Relaxed structures: Fm-3m PrN(100) on I-42d CuAlS2(101)

7 cells of PrN(100) on 3 of CuAlS2(101), with [001] along [010]; the film is strained by +1.4% and −3.6% in the plane and +1.0% along its normal. The learned potential PET-MAD placed the film on the substrate, for up to three pairs of terminations. DFT then relaxed up to 6 Å on each side of the interface, with the rest of the substrate held and the rest of the film rigid, and the same atoms of each slab alone.

The interface (24 Al, 24 Cu, 63 N, 63 Pr and 48 S atoms), relaxed in r2SCAN+rVV10:
222
Lattice="5.2772 0 0 -2.6386 17.5555 0 0 0 56" pbc="T T F"
S 3.625 3.98 7.346
S 0.986 9.832 7.346
S -1.652 15.684 7.346
Cu -0.097 2.683 7.955
Cu 2.542 8.535 7.955
Cu -0.097 14.387 7.955
Cu -0.326 5.254 8.584
Cu 2.312 11.106 8.584
Cu -0.326 16.958 8.584
S 1.429 1.525 8.884
S 4.068 7.377 8.884
S 1.43 13.229 8.884
Al 2.724 3.387 9.288
Al 0.085 9.239 9.288
Al 2.724 15.091 9.288
S 1.389 5.112 10.002
S -1.249 10.964 10.002
S 1.389 16.816 10.002
Al -0.009 1.062 10.583
Al 2.629 6.914 10.583
Al -0.009 12.766 10.583
S 3.947 2.801 11.141
S 1.308 8.653 11.141
S -1.331 14.505 11.141
Cu -0.001 4.571 11.745
Cu 2.637 10.423 11.745
Cu -0.001 16.274 11.745
S 1.285 0.474 12.34
S 3.923 6.326 12.34
S 1.285 12.177 12.34
Cu 2.639 2.234 12.928
Cu 0 8.086 12.928
Cu 2.639 13.938 12.928
S 1.319 4.01 13.548
S -1.319 9.862 13.548
S 1.319 15.714 13.548
Al 2.639 5.755 14.106
Al 0 11.607 14.106
Al 2.639 17.459 14.106
S 3.993 1.663 14.695
S 1.354 7.515 14.695
S -1.284 13.367 14.695
Al 0 3.424 15.283
Al 2.639 9.276 15.283
Al 0 15.128 15.283
S 3.958 5.169 15.841
S 1.319 11.02 15.841
S -1.319 16.872 15.841
Cu 2.639 1.093 16.461
Cu 0 6.945 16.461
Cu 2.639 12.797 16.461
S 1.284 2.853 17.05
S 3.923 8.705 17.05
S 1.284 14.557 17.05
Cu 2.639 4.614 17.639
Cu 0 10.466 17.639
Cu 2.639 16.317 17.639
S 3.958 0.538 18.258
S 1.319 6.39 18.258
S -1.319 12.242 18.258
Al 0 2.283 18.816
Al 2.639 8.134 18.816
Al 0 13.986 18.816
S 3.993 4.043 19.405
S 1.354 9.895 19.405
S -1.284 15.747 19.405
Al 0.043 5.763 20.008
Al 2.652 11.646 19.967
Al -0.011 17.54 19.992
S 3.977 7.52 20.542
S 1.355 13.397 20.528
S 1.318 1.718 20.569
Cu -0.027 9.309 21.218
Cu 2.631 15.191 21.247
Cu 2.705 3.442 21.269
S -1.335 11.146 21.735
S 1.312 17.002 21.725
S 1.326 5.243 21.774
Cu 0.158 12.824 22.399
Cu 0.088 1.175 22.453
Cu 2.816 6.933 22.471
S 1.454 8.749 22.859
S -1.143 14.638 22.871
S 3.938 2.841 23.104
Al 0.014 4.575 23.519
Al 2.607 10.618 23.503
Al -0.01 16.557 23.526
Al -0.493 8.31 23.828
Al 2.147 14.26 23.762
S 1.365 0.619 24.277
S 4.027 6.314 24.317
S 1.321 12.271 24.29
S -1.216 9.983 25.035
S 1.509 15.906 25.009
Al 2.706 2.311 25.098
S 1.324 4.072 25.183
N 3.091 2.104 26.862
Pr 0.111 2.228 27.472
Pr 0.022 12.229 27.64
Pr 0.053 17.151 27.606
Pr 2.787 4.831 27.67
Pr 0.055 7.229 27.72
Pr 2.655 9.725 27.711
Pr 2.692 14.725 27.71
N 2.868 12.259 27.832
N -2.363 17.294 27.836
N -0.093 4.734 27.905
N 2.791 7.203 27.856
N 0.274 9.706 27.878
N 0.11 14.714 27.862
N 0.126 17.312 30.139
N 0.104 2.207 30.217
Pr 0.104 4.695 30.248
N 2.696 4.66 30.198
N 0.092 7.227 30.242
N 0.1 12.25 30.236
N 2.711 14.748 30.228
Pr -2.543 17.278 30.208
Pr 2.724 7.234 30.298
Pr 0.067 9.744 30.277
N 2.753 9.721 30.261
Pr 2.712 12.237 30.266
Pr 0.085 14.738 30.271
Pr 2.74 2.204 30.378
Pr 0.094 2.209 32.896
N 2.732 2.209 32.896
N 0.094 4.717 32.896
Pr 2.732 4.717 32.896
Pr 0.094 7.225 32.896
N 2.732 7.225 32.896
N 0.094 9.733 32.896
Pr 2.732 9.733 32.896
Pr 0.094 12.241 32.896
N 2.732 12.241 32.896
N 0.094 14.749 32.896
Pr 2.732 14.749 32.896
N -2.545 17.257 32.896
Pr 0.094 17.257 32.896
N 0.094 2.209 35.523
Pr 2.732 2.209 35.523
Pr 0.094 4.717 35.523
N 2.732 4.717 35.523
N 0.094 7.225 35.523
Pr 2.732 7.225 35.523
Pr 0.094 9.733 35.523
N 2.732 9.733 35.523
N 0.094 12.241 35.523
Pr 2.732 12.241 35.523
Pr 0.094 14.749 35.523
N 2.732 14.749 35.523
Pr -2.545 17.257 35.523
N 0.094 17.257 35.523
Pr 0.094 2.209 38.151
N 2.732 2.209 38.151
N 0.094 4.717 38.151
Pr 2.732 4.717 38.151
Pr 0.094 7.225 38.151
N 2.732 7.225 38.151
N 0.094 9.733 38.151
Pr 2.732 9.733 38.151
Pr 0.094 12.241 38.151
N 2.732 12.241 38.151
N 0.094 14.749 38.151
Pr 2.732 14.749 38.151
N -2.545 17.257 38.151
Pr 0.094 17.257 38.151
N 0.094 2.209 40.778
Pr 2.732 2.209 40.778
Pr 0.094 4.717 40.778
N 2.732 4.717 40.778
N 0.094 7.225 40.778
Pr 2.732 7.225 40.778
Pr 0.094 9.733 40.778
N 2.732 9.733 40.778
N 0.094 12.241 40.778
Pr 2.732 12.241 40.778
Pr 0.094 14.749 40.778
N 2.732 14.749 40.778
Pr -2.545 17.257 40.778
N 0.094 17.257 40.778
Pr 0.094 2.209 43.405
N 2.732 2.209 43.405
N 0.094 4.717 43.405
Pr 2.732 4.717 43.405
Pr 0.094 7.225 43.405
N 2.732 7.225 43.405
N 0.094 9.733 43.405
Pr 2.732 9.733 43.405
Pr 0.094 12.241 43.405
N 2.732 12.241 43.405
N 0.094 14.749 43.405
Pr 2.732 14.749 43.405
N -2.545 17.257 43.405
Pr 0.094 17.257 43.405
Pr 2.736 2.208 46.059
Pr 0.097 4.716 46.059
Pr 2.736 7.224 46.059
Pr 0.097 9.732 46.059
Pr 2.736 12.24 46.059
Pr 0.097 14.748 46.059
Pr -2.542 17.256 46.059
N 0.091 2.213 46.16
N 2.729 4.721 46.16
N 0.091 7.229 46.16
N 2.729 9.737 46.16
N 0.091 12.245 46.16
N 2.729 14.752 46.16
N 0.091 17.26 46.16
N 2.739 2.208 48.534
N 0.101 4.716 48.534
N 2.739 7.223 48.534
N 0.101 9.731 48.534
N 2.739 12.239 48.534
N 0.101 14.747 48.534
N -2.538 17.255 48.534
Pr 0.094 2.21 48.657
Pr 2.732 4.718 48.657
Pr 0.094 7.226 48.657
Pr 2.732 9.734 48.657
Pr 0.094 12.241 48.657
Pr 2.732 14.749 48.657
Pr 0.094 17.257 48.657

The strained slab of Fm-3m PrN(100) alone (63 N and 63 Pr atoms), relaxed in r2SCAN+rVV10:
126
Lattice="5.2772 0 0 -2.6386 17.5555 0 0 0 34.56" pbc="T T F"
Pr 0.038 2.214 6.85
Pr 0.037 7.23 6.849
Pr 0.037 12.246 6.85
Pr 2.676 14.754 6.85
Pr 2.676 4.722 6.85
Pr 2.676 9.738 6.85
Pr 0.037 17.261 6.85
N 2.871 2.215 6.958
N 0.231 4.722 6.959
N 2.87 7.23 6.958
N 0.232 9.738 6.958
N 2.87 12.246 6.958
N 0.232 14.754 6.958
N -2.407 17.261 6.958
N 0.065 2.214 9.348
N 2.703 4.722 9.348
N 0.065 7.23 9.348
N 2.703 9.738 9.348
N 0.065 12.246 9.348
N 2.703 14.754 9.348
N 0.065 17.262 9.348
Pr 2.729 2.214 9.399
Pr 0.091 4.722 9.399
Pr 2.729 7.23 9.399
Pr 0.091 9.738 9.399
Pr 2.729 12.246 9.399
Pr 0.09 14.753 9.399
Pr -2.548 17.262 9.399
Pr 0.095 2.214 12.027
N 2.733 2.214 12.027
N 0.095 4.722 12.027
Pr 2.734 4.722 12.027
Pr 0.095 7.23 12.027
N 2.733 7.23 12.027
N 0.095 9.738 12.027
Pr 2.733 9.738 12.027
Pr 0.095 12.246 12.027
N 2.733 12.246 12.027
N 0.095 14.754 12.027
Pr 2.733 14.754 12.027
N -2.544 17.261 12.027
Pr 0.095 17.261 12.027
N 0.095 2.214 14.654
Pr 2.733 2.214 14.654
Pr 0.095 4.722 14.654
N 2.734 4.722 14.654
N 0.095 7.23 14.654
Pr 2.733 7.23 14.654
Pr 0.095 9.738 14.654
N 2.733 9.738 14.654
N 0.095 12.246 14.654
Pr 2.733 12.246 14.654
Pr 0.095 14.754 14.654
N 2.733 14.754 14.654
Pr -2.544 17.261 14.654
N 0.095 17.261 14.654
Pr 0.095 2.214 17.281
N 2.733 2.214 17.281
N 0.095 4.722 17.281
Pr 2.734 4.722 17.281
Pr 0.095 7.23 17.281
N 2.733 7.23 17.281
N 0.095 9.738 17.281
Pr 2.733 9.738 17.281
Pr 0.095 12.246 17.281
N 2.733 12.246 17.281
N 0.095 14.754 17.281
Pr 2.733 14.754 17.281
N -2.544 17.261 17.281
Pr 0.095 17.261 17.281
N 0.095 2.214 19.908
Pr 2.733 2.214 19.908
Pr 0.095 4.722 19.908
N 2.734 4.722 19.908
N 0.095 7.23 19.908
Pr 2.733 7.23 19.908
Pr 0.095 9.738 19.908
N 2.733 9.738 19.908
N 0.095 12.246 19.908
Pr 2.733 12.246 19.908
Pr 0.095 14.754 19.908
N 2.733 14.754 19.908
Pr -2.544 17.261 19.908
N 0.095 17.261 19.908
Pr 0.095 2.214 22.535
N 2.733 2.214 22.535
N 0.095 4.722 22.535
Pr 2.734 4.722 22.535
Pr 0.095 7.23 22.535
N 2.733 7.23 22.535
N 0.095 9.738 22.535
Pr 2.733 9.738 22.535
Pr 0.095 12.246 22.535
N 2.733 12.246 22.535
N 0.095 14.754 22.535
Pr 2.733 14.754 22.535
N -2.544 17.261 22.535
Pr 0.095 17.261 22.535
Pr 2.737 2.213 25.189
Pr 0.098 4.721 25.189
Pr 2.737 7.229 25.189
Pr 0.098 9.737 25.189
Pr 2.737 12.245 25.189
Pr 0.098 14.752 25.189
Pr -2.54 17.26 25.189
N 0.092 2.217 25.29
N 2.731 4.725 25.29
N 0.092 7.233 25.29
N 2.731 9.741 25.29
N 0.092 12.249 25.29
N 2.731 14.757 25.29
N 0.092 17.265 25.29
N 2.74 2.212 27.665
N 0.102 4.72 27.665
N 2.74 7.228 27.665
N 0.102 9.736 27.665
N 2.74 12.244 27.665
N 0.102 14.752 27.665
N -2.537 17.26 27.665
Pr 0.095 2.214 27.788
Pr 2.734 4.722 27.788
Pr 0.095 7.23 27.788
Pr 2.734 9.738 27.788
Pr 0.095 12.246 27.788
Pr 2.734 14.754 27.788
Pr 0.095 17.262 27.788

The interface (24 Al, 24 Cu, 63 N, 63 Pr and 48 S atoms), relaxed in r2SCAN+rVV10:
222
Lattice="5.2772 0 0 -2.6386 17.5555 0 0 0 56" pbc="T T F"
S 1.328 1.626 7.37
S 3.966 7.478 7.37
S 1.328 13.33 7.37
S 1.307 5.178 8.302
S -1.332 11.03 8.302
S 1.307 16.882 8.302
Al 2.225 3.203 8.528
Al -0.414 9.055 8.528
Al 2.225 14.907 8.528
Al 0.011 0.973 9.008
Al 2.65 6.825 9.008
Al 0.011 12.676 9.008
S 4.05 2.791 9.712
S 1.412 8.643 9.712
S -1.227 14.494 9.712
Cu 0.157 4.574 10.171
Cu 2.795 10.426 10.171
Cu 0.156 16.278 10.171
S 1.29 0.417 10.825
S 3.929 6.269 10.825
S 1.29 12.121 10.825
Cu 2.597 2.208 11.374
Cu -0.042 8.059 11.374
Cu 2.597 13.911 11.374
S 1.332 4.004 12.051
S -1.307 9.855 12.051
S 1.332 15.707 12.051
Al 2.639 5.755 12.599
Al 0 11.607 12.599
Al 2.639 17.459 12.599
S 3.993 1.663 13.188
S 1.354 7.515 13.188
S -1.284 13.367 13.188
Al 0 3.424 13.777
Al 2.639 9.276 13.777
Al 0 15.128 13.777
S 3.958 5.169 14.334
S 1.319 11.02 14.334
S -1.319 16.872 14.334
Cu 2.639 1.093 14.954
Cu 0 6.945 14.954
Cu 2.639 12.797 14.954
S 1.284 2.853 15.543
S 3.923 8.705 15.543
S 1.284 14.557 15.543
Cu 2.639 4.614 16.132
Cu 0 10.466 16.132
Cu 2.639 16.317 16.132
S 3.958 0.538 16.752
S 1.319 6.39 16.752
S -1.319 12.242 16.752
Al 0 2.283 17.309
Al 2.639 8.134 17.309
Al 0 13.986 17.309
S 3.993 4.043 17.898
S 1.354 9.895 17.898
S -1.284 15.747 17.898
Al 0 5.803 18.487
Al 2.639 11.655 18.487
Al 0 17.507 18.487
S 1.319 1.696 19.045
S 3.958 7.548 19.045
S 1.319 13.4 19.045
Cu 2.639 3.472 19.664
Cu 0 9.324 19.664
Cu 2.639 15.176 19.664
S -1.312 11.104 20.216
S 1.274 5.201 20.256
S 1.28 16.936 20.29
Cu 2.632 6.939 20.81
Cu -0.038 12.903 20.839
Cu 0.02 1.138 20.896
S 1.381 8.767 21.382
S 3.912 2.899 21.475
S -1.338 14.677 21.471
Al 0.01 4.579 22.031
Al 2.675 10.521 21.952
Al 0.011 16.378 22.097
S 4.051 6.413 22.516
S 1.424 12.308 22.495
S 1.373 0.58 22.683
Al 0.073 8.164 23.11
Al 2.658 14.078 23.235
Al 2.709 2.317 23.337
S -1.153 10.008 23.64
S 1.315 4.102 23.833
Cu 2.409 6.094 23.935
Cu -0.19 12.055 23.929
S 1.221 15.71 23.938
Cu 4.944 0.131 24.079
Cu 2.709 8.738 24.566
S 3.98 1.891 25.037
S 1.051 7.52 24.985
S -1.575 13.338 25.005
Cu 0.12 4.127 25.748
Cu 0.129 14.657 25.736
N -0.084 4.407 27.598
Pr 2.626 4.388 27.638
Pr 0.005 11.882 27.641
Pr 2.636 14.456 27.617
Pr 0.06 17.055 27.645
Pr 0.041 1.82 27.717
Pr -0.1 6.973 27.676
Pr 2.608 9.434 27.692
N 0.054 14.518 27.663
N 2.707 6.89 27.835
N -0.175 9.451 27.838
N 2.415 11.889 27.844
N 2.572 16.926 27.818
N 2.379 1.925 27.921
Pr -0.035 4.409 30.226
N 2.627 4.411 30.154
N -0.017 6.902 30.206
Pr 2.584 6.914 30.235
N 2.589 9.424 30.211
Pr 2.605 11.945 30.23
N -0.05 11.954 30.175
N 2.659 14.448 30.181
Pr -0.027 14.451 30.194
N 0.009 16.942 30.176
Pr 2.622 16.934 30.25
N -0.061 1.919 30.25
Pr 2.625 1.906 30.278
Pr -0.042 9.436 30.259
Pr -0.034 1.904 32.863
N 2.605 1.904 32.863
N -0.034 4.412 32.863
Pr 2.605 4.412 32.863
Pr -0.034 6.92 32.863
N 2.605 6.92 32.863
N -0.034 9.428 32.863
Pr 2.605 9.428 32.863
Pr -0.034 11.936 32.863
N 2.605 11.936 32.863
N -0.034 14.444 32.863
Pr 2.605 14.444 32.863
Pr -0.034 16.951 32.863
N 2.605 16.951 32.863
N -0.034 1.904 35.49
Pr 2.605 1.904 35.49
Pr -0.034 4.412 35.49
N 2.605 4.412 35.49
N -0.034 6.92 35.49
Pr 2.605 6.92 35.49
Pr -0.034 9.428 35.49
N 2.605 9.428 35.49
N -0.034 11.936 35.49
Pr 2.605 11.936 35.49
Pr -0.034 14.444 35.49
N 2.605 14.444 35.49
N -0.034 16.951 35.49
Pr 2.605 16.951 35.49
Pr -0.034 1.904 38.117
N 2.605 1.904 38.117
N -0.034 4.412 38.117
Pr 2.605 4.412 38.117
Pr -0.034 6.92 38.117
N 2.605 6.92 38.117
N -0.034 9.428 38.117
Pr 2.605 9.428 38.117
Pr -0.034 11.936 38.117
N 2.605 11.936 38.117
N -0.034 14.444 38.117
Pr 2.605 14.444 38.117
Pr -0.034 16.951 38.117
N 2.605 16.951 38.117
N -0.034 1.904 40.744
Pr 2.605 1.904 40.744
Pr -0.034 4.412 40.744
N 2.605 4.412 40.744
N -0.034 6.92 40.744
Pr 2.605 6.92 40.744
Pr -0.034 9.428 40.744
N 2.605 9.428 40.744
N -0.034 11.936 40.744
Pr 2.605 11.936 40.744
Pr -0.034 14.444 40.744
N 2.605 14.444 40.744
N -0.034 16.951 40.744
Pr 2.605 16.951 40.744
Pr -0.034 1.904 43.371
N 2.605 1.904 43.371
N -0.034 4.412 43.371
Pr 2.605 4.412 43.371
Pr -0.034 6.92 43.371
N 2.605 6.92 43.371
N -0.034 9.428 43.371
Pr 2.605 9.428 43.371
Pr -0.034 11.936 43.371
N 2.605 11.936 43.371
N -0.034 14.444 43.371
Pr 2.605 14.444 43.371
Pr -0.034 16.951 43.371
N 2.605 16.951 43.371
Pr 2.608 1.903 46.025
Pr -0.031 4.411 46.025
Pr 2.608 6.919 46.025
Pr -0.031 9.427 46.025
Pr 2.608 11.935 46.025
Pr -0.031 14.443 46.025
Pr 2.608 16.951 46.025
N -0.037 1.908 46.126
N 2.602 4.415 46.126
N -0.037 6.923 46.126
N 2.602 9.431 46.126
N -0.037 11.939 46.126
N 2.602 14.447 46.126
N -0.037 16.955 46.126
N 2.612 1.902 48.501
N -0.027 4.41 48.501
N 2.612 6.918 48.501
N -0.027 9.426 48.501
N 2.612 11.934 48.501
N -0.027 14.442 48.501
N 2.612 16.95 48.501
Pr -0.034 1.904 48.624
Pr 2.605 4.412 48.624
Pr -0.034 6.92 48.624
Pr 2.605 9.428 48.624
Pr -0.034 11.936 48.624
Pr 2.605 14.444 48.624
Pr -0.034 16.952 48.624
